Relaxed structures from a DFT study of 4H-SiC (P63mc) with Ge on 2.08% of the C sites (1.0×10²¹ cm⁻³); periodic array of neutral dopants, site beside 4 Si (quasi-cubic), at the undoped r2SCAN lattice

They can include metastable forms, forms that only their symmetry keeps from distorting, and reference structures, such as a clean host or a free molecule. Many lattices were held, and may come from another functional.

A doped cell (47 C, 1 Ge and 48 Si atoms), relaxed in r2SCAN on the undoped crystal's lattice:
96
Lattice="0 0 -10.0772 -9.2335 -5.3309 0 -9.2335 5.3309 0" pbc="T T T"
Si -4.618 -2.666 -10.072
Si -12.311 0 -10.076
Si -9.233 0.002 -10.072
Si -6.156 0 -10.076
Si -4.615 2.665 -10.072
C -4.625 -2.67 -8.185
C -10.809 -2.597 -8.188
C -7.657 -2.597 -8.188
C -15.311 -0.002 -8.188
C -12.311 0 -8.195
C -9.233 0.009 -8.185
C -6.156 0 -8.195
C -3.156 -0.002 -8.188
Ge 0 0 -8.213
C -10.813 2.599 -8.188
C -7.654 2.599 -8.188
C -4.609 2.661 -8.185
Si -13.806 -0.896 -7.559
Si -4.661 -0.896 -7.559
Si -10.788 -0.847 -7.559
Si -7.679 -0.847 -7.559
Si -12.34 1.743 -7.559
Si -6.127 1.743 -7.559
Si -6.158 -3.555 -7.549
Si -9.233 -3.299 -7.471
Si -1.76 -1.016 -7.471
Si -9.233 1.779 -7.549
Si -3.076 1.776 -7.549
Si -7.474 4.315 -7.471
C -6.163 -3.558 -5.655
C -13.836 -0.895 -5.664
C -10.774 -0.873 -5.664
C -7.693 -0.873 -5.664
C -4.631 -0.895 -5.664
C -12.324 1.768 -5.664
C -9.233 1.786 -5.655
C -6.143 1.768 -5.664
C -3.07 1.773 -5.655
C -9.233 -3.503 -5.605
C -1.583 -0.914 -5.605
C -7.651 4.417 -5.605
Si 0 0 -5.068
Si -4.623 -2.669 -5.036
Si -10.781 -2.641 -5.021
Si -7.686 -2.641 -5.021
Si -15.364 -0.005 -5.021
Si -12.311 0 -5.031
Si -9.233 0.007 -5.036
Si -6.156 0 -5.031
Si -3.103 -0.005 -5.021
Si -10.789 2.646 -5.021
Si -7.678 2.646 -5.021
Si -4.611 2.662 -5.036
C -10.782 -2.646 -3.151
C -7.685 -2.646 -3.151
C -15.367 -0.002 -3.151
C -3.1 -0.002 -3.151
C 0 0 -3.166
C -10.785 2.648 -3.151
C -7.682 2.648 -3.151
C -4.617 -2.665 -3.148
C -12.311 0 -3.145
C -9.233 0 -3.148
C -6.156 0 -3.145
C -4.617 2.666 -3.148
Si -7.666 -4.426 -2.565
Si -1.567 0.905 -2.565
Si -9.233 3.521 -2.565
Si -12.318 -1.772 -2.511
Si -9.233 -1.775 -2.518
Si -6.149 -1.772 -2.511
Si -3.08 -1.778 -2.518
Si -13.843 0.892 -2.511
Si -10.773 0.88 -2.511
Si -7.694 0.88 -2.511
Si -4.624 0.892 -2.511
Si -6.154 3.553 -2.518
C -7.654 -4.419 -0.695
C -1.579 0.912 -0.695
C -9.233 3.507 -0.695
C -12.316 -1.773 -0.622
C -9.233 -1.776 -0.623
C -6.151 -1.773 -0.622
C -3.079 -1.778 -0.623
C -13.844 0.891 -0.622
C -10.773 0.882 -0.622
C -7.694 0.882 -0.622
C -4.622 0.891 -0.622
C -6.155 3.553 -0.623
Si 0 0 -0.297
Si -10.775 -2.659 -0.005
Si -7.692 -2.659 -0.005
Si -15.382 -0.001 -0.005
Si -3.085 -0.001 -0.005
Si -10.777 2.66 -0.005
Si -7.69 2.66 -0.005

A doped cell (47 C, 1 Ge and 48 Si atoms), relaxed in r2SCAN on the undoped crystal's lattice:
96
Lattice="0 0 -10.0772 -9.2335 -5.3309 0 -9.2335 5.3309 0" pbc="T T T"
Si -10.772 -2.673 -10.074
Si -7.682 -2.659 -10.071
Si -4.61 -2.662 -10.074
Si -15.377 0.007 -10.071
Si -12.311 -0.014 -10.071
Si -9.234 -0.014 -10.071
Si -6.168 0.007 -10.071
Si -7.701 2.669 -10.074
Si -4.629 2.672 -10.071
C -9.194 -5.308 -8.263
C -3.117 0.023 -8.263
C -10.772 2.62 -8.263
C -10.772 -2.673 -8.182
C -7.685 -2.66 -8.188
C -4.61 -2.661 -8.182
C -15.38 0.006 -8.188
C -12.311 -0.011 -8.188
C -9.234 -0.011 -8.188
C -6.165 0.006 -8.188
C -7.701 2.669 -8.182
C -4.626 2.671 -8.188
Si -1.539 -0.888 -7.838
Si -9.221 -3.553 -7.564
Si -6.149 -3.55 -7.555
Si -16.921 -0.878 -7.564
Si -13.85 -0.888 -7.554
Si -10.772 -0.896 -7.555
Si -7.695 -0.888 -7.554
Si -4.623 -0.878 -7.564
Si -12.306 1.766 -7.564
Si -9.239 1.766 -7.564
Si -6.162 1.781 -7.555
Si -3.09 1.778 -7.564
C -12.358 -3.491 -5.664
C -9.187 -3.491 -5.664
C -6.145 -3.548 -5.662
C -16.85 -0.879 -5.664
C -13.85 -0.888 -5.666
C -10.772 -0.901 -5.662
C -7.695 -0.888 -5.666
C -4.694 -0.879 -5.664
Ge -1.539 -0.888 -5.662
C -12.342 1.705 -5.664
C -9.203 1.705 -5.664
C -6.167 1.783 -5.662
Si -10.772 -2.672 -5.04
Si -4.611 -2.662 -5.04
Si -13.883 -2.633 -5.038
Si -7.662 -2.633 -5.038
Si -15.345 0.012 -5.038
Si -12.323 -0.044 -5.038
Si -9.222 -0.044 -5.038
Si -6.2 0.012 -5.038
Si -7.7 2.669 -5.04
Si -9.009 -5.201 -4.943
Si -3.302 0.13 -4.943
Si -10.772 2.406 -4.943
C -10.772 -2.668 -3.153
C -4.614 -2.664 -3.153
C -7.697 2.667 -3.153
C -9.188 -5.305 -3.084
C -7.681 -2.657 -3.148
C -15.375 0.008 -3.148
C -12.312 -0.016 -3.148
C -9.233 -0.016 -3.148
C -6.17 0.008 -3.148
C -3.123 0.026 -3.084
C -10.772 2.613 -3.084
C -4.63 2.674 -3.148
Si -10.772 -4.435 -2.519
Si -7.656 -4.42 -2.489
Si -15.395 -1.767 -2.515
Si -12.317 -1.787 -2.515
Si -9.228 -1.787 -2.515
Si -6.15 -1.767 -2.515
Si -3.084 -1.781 -2.519
Si -10.772 0.844 -2.489
Si -13.839 0.888 -2.515
Si -7.706 0.888 -2.515
Si -4.655 0.911 -2.489
Si -9.227 3.55 -2.519
C -10.772 -4.441 -0.634
C -7.659 -4.422 -0.622
C -15.397 -1.768 -0.62
C -12.315 -1.788 -0.62
C -9.229 -1.788 -0.62
C -6.148 -1.768 -0.62
C -3.079 -1.778 -0.634
C -10.772 0.848 -0.622
C -13.838 0.89 -0.62
C -7.706 0.89 -0.62
C -4.652 0.909 -0.622
C -9.232 3.553 -0.634
Si -9.205 -5.314 -0.046
Si -3.106 0.017 -0.046
Si -10.772 2.632 -0.046
